Relaxed structures: F-43m CdS(100) on Pnma Sb2S3(100)

8 cells of CdS(100) on 3 of Sb2S3(100), with [001] along [001]; the film is strained by −1.8% and −4.3% in the plane and +4.6% along its normal. The learned potential PET-MAD placed the film on the substrate, for up to three pairs of terminations. DFT then relaxed up to 6 Å on each side of the interface, with the rest of the substrate held and the rest of the film rigid, and the same atoms of each slab alone.

The strained slab of F-43m CdS(100) alone (64 Cd and 64 S atoms), relaxed in r2SCAN+rVV10:
128
Lattice="0 11.2201 0 -11.5166 0 0 0 0 35.84" pbc="T T F"
Cd -10.16 3.5 6.917
Cd -4.397 3.496 6.918
Cd -10.16 9.111 6.916
Cd -4.4 9.108 6.918
S -6.048 1.871 7.168
S -0.288 1.87 7.169
S -8.514 5.126 7.175
S -2.754 5.126 7.174
S -6.048 7.48 7.168
S -0.29 7.482 7.168
S -8.512 10.736 7.173
S -2.755 10.737 7.174
Cd -10.165 0.69 8.746
Cd -4.409 0.692 8.745
Cd -7.286 3.493 8.711
Cd -1.529 3.491 8.711
Cd -10.169 6.3 8.745
Cd -4.407 6.302 8.746
Cd -7.286 9.102 8.711
Cd -1.528 9.103 8.711
S -8.726 2.104 10.275
S -2.968 2.103 10.275
S -5.841 4.879 10.274
S -0.084 4.877 10.275
S -8.726 7.713 10.274
S -2.966 7.714 10.275
S -5.841 10.488 10.274
S -0.083 10.488 10.274
Cd -7.286 0.683 11.793
Cd -1.528 0.683 11.793
Cd -10.165 3.489 11.793
Cd -4.407 3.489 11.793
Cd -7.286 6.294 11.793
Cd -1.528 6.294 11.793
Cd -10.165 9.099 11.793
Cd -4.407 9.099 11.793
S -5.846 2.086 13.325
S -0.088 2.086 13.325
S -8.726 4.891 13.325
S -2.967 4.891 13.325
S -5.846 7.696 13.325
S -0.088 7.696 13.325
S -8.726 10.501 13.325
S -2.967 10.501 13.325
Cd -10.165 0.683 14.858
Cd -4.407 0.683 14.858
Cd -7.286 3.489 14.858
Cd -1.528 3.489 14.858
Cd -10.165 6.294 14.858
Cd -4.407 6.294 14.858
Cd -7.286 9.099 14.858
Cd -1.528 9.099 14.858
S -8.726 2.086 16.391
S -2.967 2.086 16.391
S -5.846 4.891 16.391
S -0.088 4.891 16.391
S -8.726 7.696 16.391
S -2.967 7.696 16.391
S -5.846 10.501 16.391
S -0.088 10.501 16.391
Cd -7.286 0.683 17.924
Cd -1.528 0.683 17.924
Cd -10.165 3.489 17.924
Cd -4.407 3.489 17.924
Cd -7.286 6.294 17.924
Cd -1.528 6.294 17.924
Cd -10.165 9.099 17.924
Cd -4.407 9.099 17.924
S -5.846 2.086 19.457
S -0.088 2.086 19.457
S -8.726 4.891 19.457
S -2.967 4.891 19.457
S -5.846 7.696 19.457
S -0.088 7.696 19.457
S -8.726 10.501 19.457
S -2.967 10.501 19.457
Cd -10.165 0.683 20.99
Cd -4.407 0.683 20.99
Cd -7.286 3.489 20.99
Cd -1.528 3.489 20.99
Cd -10.165 6.294 20.99
Cd -4.407 6.294 20.99
Cd -7.286 9.099 20.99
Cd -1.528 9.099 20.99
S -8.726 2.086 22.523
S -2.967 2.086 22.523
S -5.846 4.891 22.523
S -0.088 4.891 22.523
S -8.726 7.696 22.523
S -2.967 7.696 22.523
S -5.846 10.501 22.523
S -0.088 10.501 22.523
Cd -7.286 0.683 24.056
Cd -1.528 0.683 24.056
Cd -10.165 3.489 24.056
Cd -4.407 3.489 24.056
Cd -7.286 6.294 24.056
Cd -1.528 6.294 24.056
Cd -10.165 9.099 24.056
Cd -4.407 9.099 24.056
S -5.848 2.071 25.575
S -0.09 2.071 25.575
S -8.723 4.906 25.576
S -2.965 4.906 25.576
S -5.848 7.681 25.575
S -0.09 7.681 25.575
S -8.723 10.516 25.576
S -2.965 10.516 25.576
Cd -10.168 0.681 27.136
Cd -4.41 0.681 27.136
Cd -7.285 3.486 27.102
Cd -1.527 3.486 27.102
Cd -10.168 6.291 27.136
Cd -4.41 6.291 27.136
Cd -7.285 9.096 27.102
Cd -1.527 9.096 27.102
S -8.933 2.31 28.675
S -3.175 2.31 28.675
S -11.398 4.663 28.679
S -5.639 4.663 28.679
S -8.933 7.92 28.675
S -3.175 7.92 28.675
S -11.398 10.273 28.679
S -5.639 10.273 28.679
Cd -7.287 0.682 28.924
Cd -1.529 0.682 28.924
Cd -7.287 6.292 28.924
Cd -1.529 6.292 28.924

The interface (64 Cd, 136 S and 48 Sb atoms), relaxed in r2SCAN+rVV10:
248
Lattice="0 11.2201 0 -11.5166 0 0 0 0 60.48" pbc="T T F"
S -10.566 2.081 6.514
S -6.727 2.081 6.514
S -2.888 2.081 6.514
Sb -8.645 0.428 7.204
Sb -4.806 0.428 7.204
Sb -0.967 0.428 7.204
S -8.645 4.945 7.255
S -4.807 4.945 7.255
S -0.968 4.945 7.255
S -10.561 9.772 8.331
S -6.722 9.772 8.331
S -2.883 9.772 8.331
Sb -10.565 3.829 8.442
Sb -6.726 3.829 8.442
Sb -2.887 3.829 8.442
Sb -8.642 7.598 9.191
Sb -4.803 7.598 9.191
Sb -0.964 7.598 9.191
S -8.642 1.307 9.474
S -4.803 1.307 9.474
S -0.964 1.307 9.474
S -10.562 6.249 10.226
S -6.724 6.249 10.226
S -2.885 6.249 10.226
Sb -10.568 10.801 10.567
Sb -6.729 10.801 10.567
Sb -2.89 10.801 10.567
S -8.643 9.023 11.242
S -4.805 9.023 11.242
S -0.966 9.023 11.242
S -10.557 3.47 12.244
S -6.718 3.47 12.244
S -2.879 3.47 12.244
Sb -8.637 5.224 12.897
Sb -4.799 5.224 12.897
Sb -0.96 5.224 12.897
S -8.637 0.681 13.169
S -4.799 0.681 13.169
S -0.96 0.681 13.169
S -10.557 6.979 14.017
S -6.718 6.979 14.017
S -2.879 6.979 14.017
Sb -10.557 1.948 14.262
Sb -6.718 1.948 14.262
Sb -2.879 1.948 14.262
Sb -8.637 9.272 14.918
Sb -4.799 9.272 14.918
Sb -0.96 9.272 14.918
S -8.637 4.241 15.162
S -4.799 4.241 15.162
S -0.96 4.241 15.162
S -10.557 10.539 16.011
S -6.718 10.539 16.011
S -2.879 10.539 16.011
Sb -10.557 5.997 16.283
Sb -6.718 5.997 16.283
Sb -2.879 5.997 16.283
S -8.637 7.751 16.935
S -4.799 7.751 16.935
S -0.96 7.751 16.935
S -10.557 2.14 17.966
S -6.718 2.14 17.966
S -2.879 2.14 17.966
Sb -8.637 0.387 18.618
Sb -4.799 0.387 18.618
Sb -0.96 0.387 18.618
S -8.637 4.929 18.89
S -4.799 4.929 18.89
S -0.96 4.929 18.89
S -10.557 9.851 19.739
S -6.718 9.851 19.739
S -2.879 9.851 19.739
Sb -10.557 3.662 19.984
Sb -6.718 3.662 19.984
Sb -2.879 3.662 19.984
Sb -8.637 7.558 20.639
Sb -4.799 7.558 20.639
Sb -0.96 7.558 20.639
S -8.637 1.369 20.884
S -4.799 1.369 20.884
S -0.96 1.369 20.884
S -10.557 6.291 21.733
S -6.718 6.291 21.733
S -2.879 6.291 21.733
Sb -10.557 10.834 22.004
Sb -6.718 10.834 22.004
Sb -2.879 10.834 22.004
S -8.637 9.08 22.657
S -4.799 9.08 22.657
S -0.96 9.08 22.657
S -10.429 3.413 23.704
S -2.983 3.428 23.707
S -6.682 3.414 23.938
Sb -8.642 5.224 24.349
Sb -0.932 5.441 24.343
Sb -4.688 5.328 24.386
S -4.873 0.527 24.789
S -8.562 0.571 24.825
S -0.929 0.653 24.762
S -10.578 7.01 25.236
S -2.807 7.031 25.192
S -6.703 6.932 25.614
Sb -10.587 2.047 25.766
Sb -2.732 2.089 25.761
Sb -6.704 1.879 25.879
Sb -4.75 9.553 26.291
S -0.973 4.081 26.517
Sb -8.661 9.55 26.463
S -8.745 4.315 26.682
S -4.613 4.384 26.736
Sb -0.919 9.332 26.951
Sb -10.474 5.92 27.651
Sb -2.826 5.965 27.717
S -6.646 10.466 27.687
S -3.002 10.595 27.705
S -10.453 10.694 27.772
Sb -6.634 5.984 27.85
S -8.66 7.634 28.422
S -4.752 7.589 28.52
S -0.853 8.048 29.088
S -8.156 1.592 29.436
S -1.288 1.231 29.55
S -3.099 4.614 29.883
S -9.916 4.723 29.923
Cd -10.42 1.521 30.619
Cd -1.429 10.074 30.591
Cd -7.225 10.92 30.745
Cd -9.653 7.265 30.847
Cd -3.263 1.917 30.946
Cd -7.622 3.725 30.853
Cd -0.814 4.62 31.012
Cd -4.166 6.738 30.957
S -5.278 0.685 32.112
S -8.072 8.871 32.09
S -5.966 5.42 32.18
S -3.019 8.656 32.155
S -11.315 11.02 32.354
S -11.297 6.369 32.539
S -8.992 2.719 32.685
S -2.188 3.254 32.758
Cd -6.998 1.721 33.837
Cd -4.14 4.45 33.816
Cd -6.933 7.213 33.788
Cd -4.243 10.223 33.79
Cd -0.945 1.385 33.913
Cd -10.031 4.644 33.889
Cd -1.516 7.574 33.899
Cd -9.668 9.895 33.858
S -8.44 0.276 35.377
S -2.682 0.276 35.377
S -11.319 3.081 35.377
S -5.561 3.081 35.377
S -8.44 5.886 35.377
S -2.682 5.886 35.377
S -11.319 8.691 35.377
S -5.561 8.691 35.377
Cd -9.88 1.678 36.91
Cd -4.122 1.678 36.91
Cd -7.001 4.483 36.91
Cd -1.242 4.483 36.91
Cd -9.88 7.288 36.91
Cd -4.122 7.288 36.91
Cd -7.001 10.094 36.91
Cd -1.242 10.094 36.91
S -11.319 0.276 38.443
S -5.561 0.276 38.443
S -8.44 3.081 38.443
S -2.682 3.081 38.443
S -11.319 5.886 38.443
S -5.561 5.886 38.443
S -8.44 8.691 38.443
S -2.682 8.691 38.443
Cd -7.001 1.678 39.976
Cd -1.242 1.678 39.976
Cd -9.88 4.483 39.976
Cd -4.122 4.483 39.976
Cd -7.001 7.288 39.976
Cd -1.242 7.288 39.976
Cd -9.88 10.094 39.976
Cd -4.122 10.094 39.976
S -8.44 0.276 41.509
S -2.682 0.276 41.509
S -11.319 3.081 41.509
S -5.561 3.081 41.509
S -8.44 5.886 41.509
S -2.682 5.886 41.509
S -11.319 8.691 41.509
S -5.561 8.691 41.509
Cd -9.88 1.678 43.042
Cd -4.122 1.678 43.042
Cd -7.001 4.483 43.042
Cd -1.242 4.483 43.042
Cd -9.88 7.288 43.042
Cd -4.122 7.288 43.042
Cd -7.001 10.094 43.042
Cd -1.242 10.094 43.042
S -11.319 0.276 44.575
S -5.561 0.276 44.575
S -8.44 3.081 44.575
S -2.682 3.081 44.575
S -11.319 5.886 44.575
S -5.561 5.886 44.575
S -8.44 8.691 44.575
S -2.682 8.691 44.575
Cd -7.001 1.678 46.107
Cd -1.242 1.678 46.107
Cd -9.88 4.483 46.107
Cd -4.122 4.483 46.107
Cd -7.001 7.288 46.107
Cd -1.242 7.288 46.107
Cd -9.88 10.094 46.107
Cd -4.122 10.094 46.107
S -8.44 0.276 47.64
S -2.682 0.276 47.64
S -11.319 3.081 47.64
S -5.561 3.081 47.64
S -8.44 5.886 47.64
S -2.682 5.886 47.64
S -11.319 8.691 47.64
S -5.561 8.691 47.64
Cd -9.867 1.667 49.168
Cd -4.109 1.667 49.168
Cd -7.016 4.491 49.168
Cd -1.258 4.491 49.168
Cd -9.867 7.277 49.168
Cd -4.109 7.277 49.168
Cd -7.016 10.101 49.168
Cd -1.258 10.101 49.168
S -11.316 0.272 50.695
S -5.558 0.272 50.695
S -8.437 3.072 50.713
S -2.678 3.072 50.713
S -11.316 5.882 50.695
S -5.558 5.882 50.695
S -8.437 8.682 50.713
S -2.678 8.682 50.713
Cd -6.693 1.966 52.197
Cd -0.935 1.966 52.197
Cd -10.174 4.17 52.187
Cd -4.416 4.17 52.187
Cd -6.693 7.577 52.197
Cd -0.935 7.577 52.197
Cd -10.174 9.78 52.187
Cd -4.416 9.78 52.187
S -11.348 3.108 53.964
S -5.59 3.108 53.964
S -11.348 8.718 53.964
S -5.59 8.718 53.964

The strained slab of F-43m CdS(100) alone (64 Cd and 64 S atoms), relaxed in r2SCAN+rVV10:
128
Lattice="0 11.2201 0 -11.5166 0 0 0 0 38.4" pbc="T T F"
S -7.768 0.049 6.838
S -3.209 0.814 6.83
S -4.254 5.251 6.968
S -8.145 6.643 7.021
Cd -5.43 0.384 7.8
Cd -3.309 3.174 7.795
Cd -7.848 9.024 7.869
Cd -6.575 5.111 8.285
Cd -8.979 1.204 8.674
Cd -9.865 6.441 8.749
Cd -3.62 6.889 8.729
Cd -1.918 11.068 8.714
S -8.08 3.28 9.748
S -11.206 0.517 9.762
S -2.47 8.803 9.816
S -0.171 5.378 9.908
S -3.225 2.461 10.145
S -8.942 8.48 10.065
S -6.046 10.858 10.065
S -5.453 6.112 10.295
Cd -6.855 1.627 11.408
Cd -9.816 4.401 11.41
Cd -1.085 7.178 11.437
Cd -4.105 10.069 11.448
Cd -1.232 1.779 11.464
Cd -4.049 4.396 11.502
Cd -7.167 7.495 11.523
Cd -10.033 10.238 11.498
S -8.435 0.261 12.997
S -2.677 0.261 12.997
S -11.314 3.066 12.997
S -5.556 3.066 12.997
S -8.435 5.871 12.997
S -2.677 5.871 12.997
S -11.314 8.676 12.997
S -5.556 8.676 12.997
Cd -9.875 1.663 14.53
Cd -4.117 1.663 14.53
Cd -6.996 4.468 14.53
Cd -1.237 4.468 14.53
Cd -9.875 7.273 14.53
Cd -4.117 7.273 14.53
Cd -6.996 10.078 14.53
Cd -1.237 10.078 14.53
S -11.314 0.261 16.062
S -5.556 0.261 16.062
S -8.435 3.066 16.062
S -2.677 3.066 16.062
S -11.314 5.871 16.062
S -5.556 5.871 16.062
S -8.435 8.676 16.062
S -2.677 8.676 16.062
Cd -6.996 1.663 17.595
Cd -1.237 1.663 17.595
Cd -9.875 4.468 17.595
Cd -4.117 4.468 17.595
Cd -6.996 7.273 17.595
Cd -1.237 7.273 17.595
Cd -9.875 10.078 17.595
Cd -4.117 10.078 17.595
S -8.435 0.261 19.128
S -2.677 0.261 19.128
S -11.314 3.066 19.128
S -5.556 3.066 19.128
S -8.435 5.871 19.128
S -2.677 5.871 19.128
S -11.314 8.676 19.128
S -5.556 8.676 19.128
Cd -9.875 1.663 20.661
Cd -4.117 1.663 20.661
Cd -6.996 4.468 20.661
Cd -1.237 4.468 20.661
Cd -9.875 7.273 20.661
Cd -4.117 7.273 20.661
Cd -6.996 10.078 20.661
Cd -1.237 10.078 20.661
S -11.314 0.261 22.194
S -5.556 0.261 22.194
S -8.435 3.066 22.194
S -2.677 3.066 22.194
S -11.314 5.871 22.194
S -5.556 5.871 22.194
S -8.435 8.676 22.194
S -2.677 8.676 22.194
Cd -6.996 1.663 23.727
Cd -1.237 1.663 23.727
Cd -9.875 4.468 23.727
Cd -4.117 4.468 23.727
Cd -6.996 7.273 23.727
Cd -1.237 7.273 23.727
Cd -9.875 10.078 23.727
Cd -4.117 10.078 23.727
S -8.435 0.261 25.259
S -2.677 0.261 25.259
S -11.314 3.066 25.259
S -5.556 3.066 25.259
S -8.435 5.871 25.259
S -2.677 5.871 25.259
S -11.314 8.676 25.259
S -5.556 8.676 25.259
Cd -9.862 1.651 26.787
Cd -4.104 1.651 26.787
Cd -7.011 4.476 26.788
Cd -1.253 4.476 26.788
Cd -9.862 7.261 26.787
Cd -4.104 7.261 26.787
Cd -7.011 10.086 26.788
Cd -1.253 10.086 26.788
S -11.312 0.256 28.315
S -5.553 0.256 28.315
S -8.432 3.057 28.332
S -2.673 3.057 28.332
S -11.312 5.867 28.315
S -5.553 5.867 28.315
S -8.432 8.667 28.332
S -2.673 8.667 28.332
Cd -6.688 1.951 29.816
Cd -0.93 1.951 29.816
Cd -10.169 4.155 29.806
Cd -4.411 4.155 29.806
Cd -6.688 7.561 29.816
Cd -0.93 7.561 29.816
Cd -10.169 9.765 29.806
Cd -4.411 9.765 29.806
S -11.344 3.093 31.583
S -5.585 3.093 31.583
S -11.344 8.703 31.583
S -5.585 8.703 31.583
